Relaxed structures from a DFT study of interstitial H in amorphous In-Ga-Zn oxide (In:Ga:Zn = 3:1:1)

They can include metastable forms and reference structures, such as a clean host or a free molecule. Learned potentials proposed many of the starting structures, and made any amorphous part.

A periodic cell (Ga14HIn42O98Zn14, charge +1), relaxed in HSE06:
169
Lattice="13.0672 0 0 0 13.0672 0 0 0 13.0672" pbc="T T T"
O 4.245 11.148 0.022
O 3.622 5.357 0.094
Ga 5.46 1.977 0.22
Ga 0.028 8.638 0.302
Ga 12.536 3.777 0.45
O 0.22 10.407 0.428
O 6.557 9.419 0.466
O 6.932 2.896 0.811
O 1.208 3.047 0.76
O 6.641 6.498 0.841
O 11.922 1.966 1.003
In 2.485 7.103 1.016
O 9.288 1.165 1.278
In 7.965 8.112 1.285
In 4.63 9.512 1.294
O 2.495 0.236 1.405
O 9.197 4.293 1.442
Zn 4.253 12.422 1.415
O 5.598 0.692 1.502
In 9.73 11.215 1.517
In 2.855 3.98 1.591
In 7.221 4.758 1.649
In 0.382 12.211 1.649
O 11.912 4.864 1.84
O 0.507 7.827 1.839
O 11.323 12.36 2.122
In 7.488 0.889 2.217
Ga 10.886 1.099 2.232
O 9.556 9.263 2.178
O 2.087 5.667 2.453
O 3.169 8.506 2.527
O 7.958 11.825 2.47
Ga 10.14 5.166 2.735
O 8.68 6.672 2.823
O 4.946 11.044 2.785
Zn 1.218 9.193 3.044
O 3.647 2.84 3.083
In 0.109 6.114 3.078
O 6.768 8.757 3.061
Ga 6.757 10.586 3.129
O 1.111 11.023 3.18
O 0.48 0.648 3.332
In 2.501 1.14 3.328
O 6.476 4.811 3.513
O 11.156 6.434 3.865
In 9.804 8.116 3.948
O 10.999 1.616 3.989
O 7.708 1.532 4.135
In 6.824 6.841 4.194
O 9.54 4.292 4.345
O 0.934 7.742 4.433
In 12.918 2.399 4.519
O 0.192 4.509 4.537
In 3.05 7.83 4.649
Zn 0.586 12.048 4.646
H 11.469 13.003 4.558
O 3.631 0.167 4.732
Zn 4.195 3.076 4.874
In 7.511 3.631 4.904
O 4.88 7.011 4.884
O 6.552 11.151 4.934
In 4.369 11.356 4.89
O 11.151 9.194 5.07
Zn 7.366 12.987 5.146
O 1.738 2.038 5.28
O 11.832 12.429 5.258
O 3.193 9.765 5.373
O 8.117 8.027 5.52
In 11.102 5.04 5.553
In 10.034 1.591 5.911
O 5.787 2.783 5.878
Zn 12.706 8.187 5.887
In 10.467 10.936 5.897
O 9.213 12.691 5.862
O 6.917 5.509 6.045
O 3.347 4.247 6.136
O 11.643 3.067 6.169
In 1.36 5.088 6.205
Zn 7.196 9.66 6.191
O 1.131 12.025 6.505
In 2.509 0.646 6.649
In 4.763 5.859 6.598
O 12.58 6.234 6.576
O 2.623 6.757 6.572
O 8.336 2.644 6.73
O 6.697 0.109 7.03
O 3.714 11.946 7.099
O 8.806 10.324 7.169
In 2.371 10.351 7.196
Ga 6.549 1.947 7.298
O 9.873 5.615 7.251
In 7.899 6.73 7.371
O 0.713 9.081 7.374
O 5.89 10.057 7.545
Zn 8.421 12.23 7.642
O 11.372 11.076 7.729
In 12.539 12.729 7.709
O 10.978 1.097 7.811
Zn 8.891 4.092 7.915
Zn 5.45 11.913 7.914
O 3.648 1.856 7.977
Zn 12.33 2.65 7.965
Ga 3.275 3.672 8.019
O 0.761 1.278 8.089
O 1.499 4.17 8.144
O 5.683 7.235 8.109
Zn 1.779 7.493 8.168
O 11.12 8.342 8.174
O 4.691 4.771 8.393
In 11.61 6.296 8.451
Ga 9.559 9.268 8.504
O 3.18 8.888 8.637
Ga 5.064 8.897 8.664
In 12.496 9.778 8.873
O 8.443 7.904 8.956
O 6.334 2.117 9.121
O 7.486 5.244 9.089
O 12.003 4.08 9.278
O 0.437 6.77 9.412
O 8.604 12.829 9.401
Zn 9.884 1.26 9.465
O 9.454 3.146 9.466
O 0.334 11.838 9.544
Ga 5.528 5.966 9.595
O 5.197 12.541 9.726
Zn 1.205 0.559 9.854
In 4.282 1.482 9.916
O 9.844 10.178 10.07
In 0.859 3.894 10.192
O 2.989 3.368 10.353
In 7.366 3.489 10.415
O 10.705 6.133 10.403
O 5.137 9.613 10.427
Ga 10.52 4.219 10.599
O 3.93 6.557 10.581
In 6.992 0.244 10.682
In 8.526 6.585 10.707
O 10.687 0.159 10.89
O 6.53 7.225 10.859
O 12.481 9.407 10.882
O 2.804 0.32 10.989
In 3.045 8.395 10.993
O 2.35 10.316 10.973
Ga 9.462 11.791 10.95
O 0.523 1.975 11.073
In 4.026 11.497 11.109
O 5.628 4.582 11.203
In 12.745 6.723 11.34
O 8.15 1.827 11.472
In 6.949 9.478 11.517
In 0.535 11.108 11.539
O 7.654 11.473 11.47
O 5.449 1.273 11.629
O 8.756 4.654 11.581
Ga 3.881 4.19 11.707
In 10.529 9.172 11.803
O 0.182 4.826 11.98
In 11.893 1.189 12.116
O 11.037 3.22 12.094
O 8.682 8.239 12.143
O 1.357 7.721 12.31
In 5.291 6.58 12.393
O 10.179 11.042 12.606
In 1.986 1.391 12.719
O 0.378 12.915 12.694
O 11.611 7.726 12.801
O 3.976 8.12 12.946
O 3.793 2.762 13.048
In 9.082 2.861 13.013

A periodic cell (Ga14HIn42O98Zn14, charge +1), relaxed in r2SCAN:
169
Lattice="13.0672 0 0 0 13.0672 0 0 0 13.0672" pbc="T T T"
O 4.236 11.123 0.02
O 3.624 5.364 0.113
Ga 5.431 1.974 0.225
Ga 0.035 8.649 0.338
Ga 12.545 3.805 0.447
O 0.262 10.417 0.434
O 6.586 9.425 0.458
O 6.945 2.857 0.791
O 1.203 3.053 0.774
O 6.649 6.494 0.869
O 11.915 1.989 0.995
In 2.499 7.114 1.035
O 9.28 1.109 1.232
In 7.996 8.105 1.276
In 4.665 9.495 1.311
O 2.483 0.205 1.396
Zn 4.248 12.397 1.405
O 5.549 0.698 1.522
O 9.218 4.244 1.462
In 9.728 11.21 1.483
In 2.861 3.983 1.611
In 7.234 4.727 1.637
In 0.419 12.212 1.642
O 11.918 4.886 1.843
O 0.523 7.859 1.881
Ga 10.885 1.049 2.145
O 11.353 12.331 2.104
In 7.467 0.883 2.196
O 9.578 9.262 2.178
O 2.112 5.682 2.504
O 3.169 8.527 2.542
O 7.964 11.826 2.454
Ga 10.15 5.174 2.734
O 8.712 6.657 2.818
O 4.96 11.051 2.786
O 6.765 8.75 3.047
O 3.686 2.814 3.069
In 0.114 6.136 3.095
Zn 1.211 9.226 3.11
Ga 6.776 10.584 3.129
O 0.475 0.703 3.324
In 2.541 1.099 3.328
O 1.065 11.058 3.252
O 6.488 4.785 3.508
O 11.166 6.444 3.89
O 10.981 1.44 3.98
In 9.832 8.139 3.967
O 7.678 1.531 4.116
In 6.851 6.822 4.171
O 9.587 4.235 4.329
H 11.34 0.539 4.379
In 12.993 2.393 4.542
O 0.188 4.499 4.535
O 0.93 7.746 4.47
In 3.064 7.798 4.642
O 3.722 0.187 4.743
Zn 0.409 12.096 4.668
Zn 4.173 3.009 4.887
In 7.529 3.599 4.899
O 4.907 6.988 4.867
O 6.584 11.145 4.935
In 4.39 11.339 4.905
O 11.199 9.259 5.057
Zn 7.327 13.01 5.143
O 1.831 2.04 5.277
O 3.218 9.733 5.372
O 8.146 8.023 5.501
O 11.813 12.694 5.454
In 11.121 5.014 5.556
O 5.779 2.795 5.893
Zn 12.691 8.202 5.921
In 10.521 11.043 5.852
O 9.156 12.71 5.885
O 6.96 5.49 6.039
In 10.063 1.536 6.067
O 11.675 3.001 6.149
O 3.36 4.235 6.125
In 1.383 5.1 6.194
Zn 7.228 9.653 6.168
O 1.161 11.979 6.487
In 4.799 5.819 6.578
O 12.601 6.226 6.573
O 2.66 6.752 6.585
In 2.536 0.605 6.652
O 8.328 2.63 6.752
O 6.673 0.104 7.032
O 8.832 10.319 7.123
O 3.745 11.911 7.103
O 9.886 5.605 7.248
In 2.377 10.321 7.19
Ga 6.519 1.94 7.314
In 7.914 6.75 7.363
O 0.73 9.035 7.398
O 5.926 10.04 7.534
Zn 8.386 12.185 7.649
In 12.525 12.729 7.64
O 11.332 11.065 7.756
O 10.998 1.141 7.947
Zn 8.866 4.105 7.903
Zn 5.473 11.885 7.924
O 3.693 1.839 7.96
Zn 12.388 2.648 7.988
Ga 3.282 3.649 8.01
O 0.793 1.258 8.054
O 1.489 4.12 8.11
O 5.701 7.216 8.097
O 11.166 8.321 8.146
Zn 1.8 7.457 8.186
O 4.715 4.736 8.391
In 11.636 6.271 8.454
Ga 9.612 9.283 8.457
O 3.199 8.847 8.642
Ga 5.082 8.882 8.648
O 8.47 7.933 8.948
In 12.514 9.801 8.876
O 6.338 2.102 9.143
O 7.487 5.256 9.092
O 11.997 4.1 9.261
O 0.513 6.646 9.433
O 8.61 12.806 9.393
Zn 9.84 1.285 9.538
O 9.44 3.178 9.464
O 0.315 11.836 9.542
Ga 5.538 5.949 9.587
O 5.205 12.527 9.719
Zn 1.2 0.561 9.827
In 4.286 1.48 9.923
O 9.876 10.161 10.056
In 0.872 3.973 10.18
O 2.997 3.381 10.329
In 7.371 3.486 10.421
O 10.718 6.157 10.418
O 5.131 9.601 10.414
Ga 10.523 4.238 10.592
O 3.924 6.495 10.593
In 6.997 0.218 10.686
In 8.534 6.59 10.692
O 6.528 7.234 10.848
O 10.683 0.154 10.902
O 12.517 9.327 10.881
O 2.34 10.302 10.938
Ga 9.485 11.772 10.938
O 2.793 0.309 10.973
O 0.541 2.007 11.036
In 3.055 8.377 10.982
In 4.02 11.486 11.1
O 5.643 4.573 11.221
O 8.195 1.8 11.438
In 12.756 6.767 11.35
In 6.956 9.463 11.496
In 0.532 11.105 11.533
O 7.683 11.455 11.49
O 5.449 1.237 11.648
O 8.757 4.659 11.603
Ga 3.865 4.234 11.686
In 10.544 9.138 11.791
O 0.195 4.856 12.002
In 11.916 1.212 12.082
O 11.055 3.237 12.077
O 8.692 8.219 12.149
O 1.371 7.732 12.336
In 5.312 6.572 12.404
O 10.238 11.029 12.584
In 1.99 1.409 12.7
O 0.383 12.932 12.68
O 11.615 7.722 12.86
O 3.997 8.121 12.941
O 3.777 2.772 13.026
In 9.101 2.845 12.998

A periodic cell (Ga14HIn42O98Zn14, charge +1), relaxed in HSE06:
169
Lattice="13.0672 0 0 0 13.0672 0 0 0 13.0672" pbc="T T T"
O 4.247 11.129 0.018
O 3.628 5.351 0.102
Ga 5.457 1.981 0.215
Ga 0.041 8.642 0.313
Ga 12.547 3.799 0.441
O 0.264 10.409 0.424
O 6.575 9.408 0.475
O 1.211 3.05 0.743
O 6.939 2.89 0.792
O 6.65 6.486 0.85
O 11.928 1.983 0.986
In 2.492 7.108 1.027
O 9.274 1.164 1.246
In 7.982 8.094 1.29
In 4.648 9.501 1.297
O 2.484 0.204 1.409
O 9.215 4.285 1.437
Zn 4.258 12.403 1.407
O 5.593 0.679 1.477
In 9.742 11.177 1.509
In 2.853 3.975 1.596
In 7.237 4.742 1.645
In 0.408 12.201 1.639
O 11.925 4.876 1.842
O 0.515 7.847 1.859
Ga 10.884 1.059 2.132
O 11.342 12.341 2.081
In 7.482 0.861 2.195
O 9.572 9.242 2.19
O 2.087 5.667 2.459
O 3.163 8.522 2.531
O 7.976 11.809 2.452
Ga 10.149 5.176 2.731
O 8.708 6.662 2.831
O 4.967 11.035 2.778
O 3.651 2.824 3.074
In 0.113 6.128 3.088
O 6.785 8.742 3.065
Zn 1.209 9.218 3.082
Ga 6.778 10.572 3.126
O 1.005 11.047 3.245
O 0.471 0.716 3.329
In 2.529 1.104 3.331
O 6.518 4.79 3.516
O 11.168 6.438 3.886
O 10.985 1.438 3.971
In 9.824 8.128 3.976
O 7.654 1.518 4.103
In 6.848 6.82 4.193
H 11.338 0.553 4.345
O 9.593 4.238 4.32
O 0.943 7.739 4.45
In 13.004 2.397 4.558
O 0.199 4.498 4.55
In 3.068 7.811 4.639
O 3.695 0.162 4.72
Zn 0.4 12.111 4.671
Zn 4.183 3.037 4.883
In 7.541 3.588 4.893
O 4.892 6.971 4.859
O 6.576 11.141 4.928
In 4.397 11.341 4.89
O 11.172 9.256 5.068
Zn 7.343 13.003 5.154
O 1.829 2.025 5.282
O 3.236 9.739 5.362
O 8.14 8.014 5.513
O 11.807 12.689 5.483
In 11.121 5.006 5.551
O 5.795 2.788 5.884
Zn 12.7 8.199 5.899
In 10.535 11.036 5.89
O 9.167 12.699 5.899
O 6.947 5.494 6.044
In 10.091 1.501 6.084
O 11.672 2.987 6.14
O 3.356 4.249 6.127
In 1.378 5.113 6.213
Zn 7.233 9.66 6.184
O 1.173 11.988 6.483
In 2.54 0.603 6.647
In 4.79 5.839 6.587
O 12.588 6.221 6.57
O 2.649 6.762 6.576
O 8.352 2.62 6.73
O 6.685 0.104 7.04
O 8.844 10.317 7.139
O 3.749 11.918 7.084
O 9.894 5.59 7.239
In 2.386 10.332 7.166
Ga 6.545 1.941 7.303
In 7.916 6.728 7.364
O 0.73 9.065 7.377
O 5.941 10.05 7.562
In 12.545 12.722 7.647
Zn 8.389 12.181 7.667
O 11.35 11.071 7.782
Zn 8.88 4.089 7.906
Zn 5.463 11.896 7.929
O 11.01 1.126 7.96
O 3.668 1.845 7.971
Zn 12.381 2.639 7.989
Ga 3.282 3.657 8
O 0.794 1.252 8.058
O 1.501 4.144 8.128
O 5.694 7.228 8.101
Zn 1.806 7.494 8.179
O 11.16 8.332 8.167
O 4.691 4.764 8.391
In 11.628 6.287 8.448
Ga 9.601 9.273 8.477
O 3.203 8.89 8.629
Ga 5.084 8.893 8.661
O 8.483 7.897 8.936
In 12.525 9.788 8.872
O 6.339 2.12 9.122
O 7.485 5.246 9.085
O 12.016 4.092 9.268
O 0.472 6.732 9.414
O 8.6 12.808 9.414
O 9.451 3.167 9.466
O 0.341 11.834 9.544
Zn 9.846 1.27 9.552
Ga 5.531 5.964 9.588
O 5.202 12.537 9.734
Zn 1.211 0.55 9.831
In 4.288 1.483 9.914
O 9.817 10.152 10.077
In 0.874 3.92 10.188
O 2.991 3.372 10.354
In 7.366 3.493 10.411
O 10.717 6.142 10.402
O 5.146 9.605 10.43
Ga 10.528 4.232 10.588
O 3.937 6.551 10.583
In 6.995 0.233 10.694
In 8.531 6.587 10.692
O 6.535 7.225 10.853
O 12.493 9.387 10.878
O 10.657 0.15 10.95
O 2.809 0.318 10.986
O 0.535 1.981 11.045
In 3.067 8.393 11.001
O 2.356 10.305 10.967
Ga 9.461 11.767 10.965
In 4.027 11.489 11.106
O 5.631 4.58 11.207
In 12.764 6.741 11.336
O 8.173 1.824 11.446
In 6.959 9.471 11.524
In 0.54 11.106 11.53
O 7.654 11.47 11.501
O 5.463 1.29 11.62
O 8.756 4.661 11.581
Ga 3.881 4.192 11.709
In 10.535 9.14 11.786
O 0.19 4.84 11.979
In 11.917 1.205 12.089
O 11.047 3.23 12.079
O 8.686 8.219 12.15
O 1.372 7.724 12.322
In 5.307 6.567 12.394
O 10.191 11.001 12.606
In 1.991 1.39 12.709
O 0.385 12.923 12.687
O 11.629 7.723 12.811
O 3.788 2.755 13.046
In 9.087 2.873 12.991
O 3.994 8.106 12.955

A periodic cell (Ga14HIn42O98Zn14, charge +1), relaxed in r2SCAN:
169
Lattice="13.0672 0 0 0 13.0672 0 0 0 13.0672" pbc="T T T"
O 4.194 11.148 0.03
O 3.599 5.383 0.106
Ga 5.414 2.004 0.191
Ga 0.052 8.677 0.324
Ga 12.533 3.791 0.434
O 0.271 10.449 0.443
O 6.585 9.482 0.489
O 6.936 2.861 0.788
O 1.187 3.049 0.802
O 6.635 6.485 0.883
O 11.913 1.943 0.965
In 2.498 7.13 1.03
O 9.265 1.042 1.177
In 7.966 8.113 1.29
In 4.643 9.516 1.307
O 2.496 0.251 1.41
In 9.525 11.252 1.429
Zn 4.249 12.417 1.423
O 5.521 0.733 1.494
O 9.21 4.169 1.503
In 2.855 4.001 1.598
In 0.547 12.241 1.628
In 7.238 4.728 1.659
O 11.9 4.889 1.812
O 0.528 7.866 1.861
In 7.431 0.929 2.166
Ga 10.797 1.245 2.198
O 9.522 9.326 2.206
O 11.192 12.376 2.308
O 2.116 5.695 2.502
O 3.152 8.55 2.537
O 7.857 11.856 2.474
Ga 10.142 5.198 2.713
O 8.711 6.668 2.773
O 4.916 11.062 2.803
O 3.683 2.846 3.073
In 0.111 6.14 3.061
O 6.728 8.731 3.059
Zn 1.187 9.219 3.121
Ga 6.719 10.561 3.158
O 0.439 0.647 3.273
O 0.901 11.03 3.268
H 11.339 12.241 3.263
In 2.491 1.171 3.36
O 6.48 4.753 3.528
O 11.18 6.481 3.844
O 10.907 1.888 3.867
In 9.815 8.146 3.965
O 7.69 1.51 4.089
In 6.857 6.8 4.2
O 9.525 4.41 4.353
In 12.87 2.389 4.478
O 0.164 4.51 4.505
O 0.938 7.734 4.457
In 3.066 7.801 4.633
O 3.661 0.202 4.746
Zn 0.388 12.159 4.694
Zn 4.335 3.093 4.819
In 7.6 3.588 4.904
O 4.899 6.977 4.861
In 4.362 11.359 4.929
O 6.544 11.114 4.956
O 11.21 9.232 5.062
Zn 7.316 12.981 5.107
O 1.676 2.017 5.261
O 3.188 9.739 5.366
In 11.163 5.043 5.51
O 8.162 7.991 5.502
O 11.752 12.675 5.482
In 10.219 1.318 5.832
O 9.117 12.588 5.823
O 5.856 2.79 5.894
Zn 12.711 8.185 5.905
In 10.513 10.972 5.914
O 6.941 5.476 6.045
O 3.379 4.203 6.08
In 1.389 5.064 6.147
O 11.627 3.047 6.183
Zn 7.222 9.601 6.194
O 1.139 11.975 6.491
In 2.495 0.624 6.639
In 4.786 5.837 6.591
O 12.619 6.233 6.573
O 2.652 6.726 6.571
O 8.438 2.492 6.667
O 6.676 0.078 7.008
O 3.723 11.919 7.098
In 2.365 10.32 7.196
O 8.817 10.271 7.166
Ga 6.625 1.916 7.289
O 9.925 5.555 7.263
In 7.942 6.607 7.425
O 0.727 9.022 7.399
O 5.908 10.042 7.535
Zn 8.369 12.159 7.625
Zn 9.333 3.814 7.7
In 12.508 12.708 7.658
O 11.306 11.044 7.824
O 10.979 1.117 7.878
Zn 12.389 2.632 7.949
Zn 5.457 11.89 7.915
O 3.658 1.833 7.95
Ga 3.279 3.643 7.965
O 0.778 1.25 8.057
O 1.486 4.116 8.076
O 5.675 7.225 8.11
Zn 1.801 7.431 8.175
O 11.167 8.307 8.194
O 4.682 4.742 8.391
In 11.659 6.263 8.461
Ga 9.6 9.248 8.501
O 3.185 8.837 8.65
Ga 5.073 8.889 8.657
In 12.53 9.778 8.892
O 8.482 7.874 8.952
O 6.358 2.091 9.106
O 11.987 4.085 9.249
O 7.39 5.327 9.186
O 8.593 12.784 9.377
Zn 9.845 1.25 9.47
O 9.446 3.165 9.453
O 0.523 6.633 9.452
O 0.334 11.836 9.535
Ga 5.534 5.955 9.589
O 5.197 12.537 9.711
Zn 1.208 0.569 9.819
In 4.282 1.494 9.898
O 9.794 10.13 10.113
In 0.868 3.975 10.152
O 2.976 3.384 10.331
In 7.381 3.514 10.341
O 10.727 6.155 10.431
O 5.115 9.632 10.418
Ga 10.519 4.245 10.595
O 3.928 6.489 10.601
In 6.988 0.235 10.668
In 8.512 6.605 10.728
O 10.689 0.139 10.858
O 6.523 7.324 10.906
O 12.492 9.371 10.909
O 2.336 10.309 10.941
Ga 9.465 11.782 10.93
O 2.789 0.323 10.972
O 0.531 2.009 11.033
In 3.058 8.384 10.976
In 4.012 11.501 11.101
O 5.639 4.577 11.244
O 8.175 1.822 11.402
In 12.744 6.751 11.369
In 6.941 9.481 11.517
In 0.536 11.127 11.53
O 7.679 11.491 11.54
O 5.436 1.259 11.621
O 8.764 4.655 11.593
Ga 3.849 4.27 11.662
In 10.537 9.166 11.842
O 0.193 4.838 11.995
In 11.897 1.208 12.053
O 11.042 3.231 12.075
O 8.697 8.234 12.204
O 1.368 7.743 12.321
In 5.309 6.57 12.413
O 10.258 11.093 12.622
In 1.988 1.442 12.684
O 0.376 12.946 12.69
O 11.624 7.741 12.873
O 3.999 8.134 12.938
O 3.759 2.798 13.014
In 9.065 2.851 12.963

A periodic cell (Ga14HIn42O98Zn14, charge +1), relaxed in HSE06:
169
Lattice="13.0672 0 0 0 13.0672 0 0 0 13.0672" pbc="T T T"
O 4.209 11.149 0.025
O 3.596 5.37 0.095
Ga 5.442 2.007 0.18
Ga 0.061 8.675 0.299
Ga 12.532 3.787 0.428
O 0.287 10.444 0.432
O 6.576 9.466 0.509
O 6.93 2.889 0.797
O 1.194 3.046 0.768
O 6.628 6.475 0.867
O 11.92 1.944 0.963
In 2.49 7.123 1.021
O 9.263 1.112 1.196
In 7.95 8.095 1.304
In 4.628 9.519 1.298
O 2.506 0.248 1.416
O 5.569 0.711 1.448
Zn 4.266 12.419 1.42
O 9.202 4.227 1.467
In 9.54 11.199 1.46
In 2.845 3.993 1.586
In 0.573 12.233 1.623
In 7.232 4.74 1.671
O 11.907 4.88 1.814
O 0.521 7.855 1.838
In 7.448 0.909 2.164
Ga 10.806 1.252 2.199
O 9.514 9.292 2.222
O 11.161 12.38 2.305
O 2.089 5.681 2.459
O 3.145 8.542 2.528
O 7.868 11.836 2.466
Ga 10.137 5.202 2.71
O 8.7 6.668 2.792
O 4.919 11.047 2.796
O 3.651 2.857 3.079
In 0.108 6.136 3.053
O 6.739 8.722 3.077
Zn 1.184 9.211 3.093
Ga 6.718 10.55 3.154
O 0.446 0.649 3.259
O 0.851 11.018 3.255
H 11.323 12.24 3.251
In 2.486 1.175 3.362
O 6.502 4.759 3.541
O 11.178 6.476 3.84
O 10.934 1.865 3.879
In 9.8 8.131 3.982
O 7.672 1.499 4.077
In 6.85 6.8 4.226
O 9.538 4.397 4.343
O 0.948 7.728 4.44
In 12.875 2.398 4.485
O 0.172 4.513 4.52
In 3.068 7.815 4.629
O 3.634 0.176 4.727
Zn 0.389 12.168 4.685
Zn 4.346 3.133 4.813
In 7.613 3.579 4.899
O 4.882 6.962 4.857
O 6.535 11.111 4.948
In 4.368 11.359 4.917
O 11.184 9.226 5.073
Zn 7.336 12.972 5.116
O 1.663 1.992 5.259
O 3.201 9.745 5.357
In 11.166 5.043 5.501
O 8.159 7.983 5.511
O 11.755 12.656 5.496
In 10.246 1.288 5.834
O 9.134 12.575 5.832
O 5.871 2.786 5.881
Zn 12.718 8.187 5.889
In 10.525 10.959 5.943
O 3.368 4.221 6.078
O 6.925 5.484 6.056
O 11.617 3.05 6.186
In 1.38 5.087 6.165
Zn 7.227 9.602 6.213
O 1.151 11.983 6.484
In 2.5 0.62 6.631
O 8.46 2.482 6.642
In 4.771 5.864 6.605
O 12.604 6.235 6.571
O 2.639 6.741 6.568
O 6.692 0.08 7.015
O 3.729 11.922 7.078
In 2.37 10.331 7.173
O 8.829 10.268 7.183
Ga 6.649 1.919 7.275
O 9.934 5.53 7.258
In 7.951 6.562 7.44
O 0.722 9.055 7.386
O 5.922 10.051 7.563
Zn 8.379 12.158 7.639
Zn 9.424 3.754 7.682
In 12.53 12.702 7.658
O 11.325 11.055 7.837
O 10.995 1.108 7.877
Zn 12.409 2.627 7.941
Ga 3.272 3.649 7.947
Zn 5.451 11.902 7.917
O 3.637 1.839 7.955
O 0.787 1.239 8.056
O 1.486 4.126 8.086
O 5.656 7.238 8.118
Zn 1.802 7.472 8.174
O 11.159 8.317 8.212
O 4.648 4.767 8.389
In 11.65 6.276 8.458
Ga 9.585 9.233 8.518
O 3.182 8.885 8.638
Ga 5.068 8.903 8.671
O 8.496 7.834 8.943
In 12.529 9.772 8.89
O 6.36 2.111 9.083
O 7.36 5.337 9.202
O 12.001 4.076 9.253
O 0.486 6.704 9.435
O 8.59 12.789 9.394
Zn 9.866 1.232 9.479
O 9.457 3.152 9.454
O 0.347 11.839 9.54
Ga 5.515 5.968 9.589
O 5.194 12.55 9.721
Zn 1.213 0.559 9.825
In 4.285 1.497 9.884
O 9.757 10.123 10.126
In 0.866 3.93 10.163
In 7.381 3.522 10.324
O 2.966 3.376 10.358
O 10.729 6.143 10.419
O 5.117 9.642 10.433
Ga 10.522 4.241 10.591
O 3.943 6.555 10.591
In 6.988 0.251 10.671
In 8.502 6.607 10.739
O 10.662 0.138 10.909
O 6.533 7.343 10.928
O 12.472 9.426 10.905
O 2.804 0.335 10.98
O 0.521 1.987 11.04
In 3.072 8.41 10.996
O 2.349 10.322 10.967
Ga 9.441 11.775 10.95
In 4.019 11.51 11.106
O 5.622 4.59 11.235
O 8.146 1.85 11.413
In 12.752 6.731 11.357
In 6.934 9.481 11.546
In 0.542 11.131 11.527
O 7.649 11.495 11.53
O 5.445 1.305 11.593
O 8.765 4.659 11.567
Ga 3.862 4.221 11.691
In 10.529 9.165 11.835
O 0.186 4.826 11.974
In 11.897 1.204 12.068
O 11.034 3.226 12.078
O 8.7 8.232 12.217
O 1.372 7.739 12.306
In 5.3 6.565 12.402
O 10.213 11.064 12.641
In 1.99 1.429 12.686
O 0.38 12.941 12.698
O 11.641 7.747 12.829
O 3.772 2.779 13.036
In 9.051 2.879 12.959
O 3.995 8.12 12.954
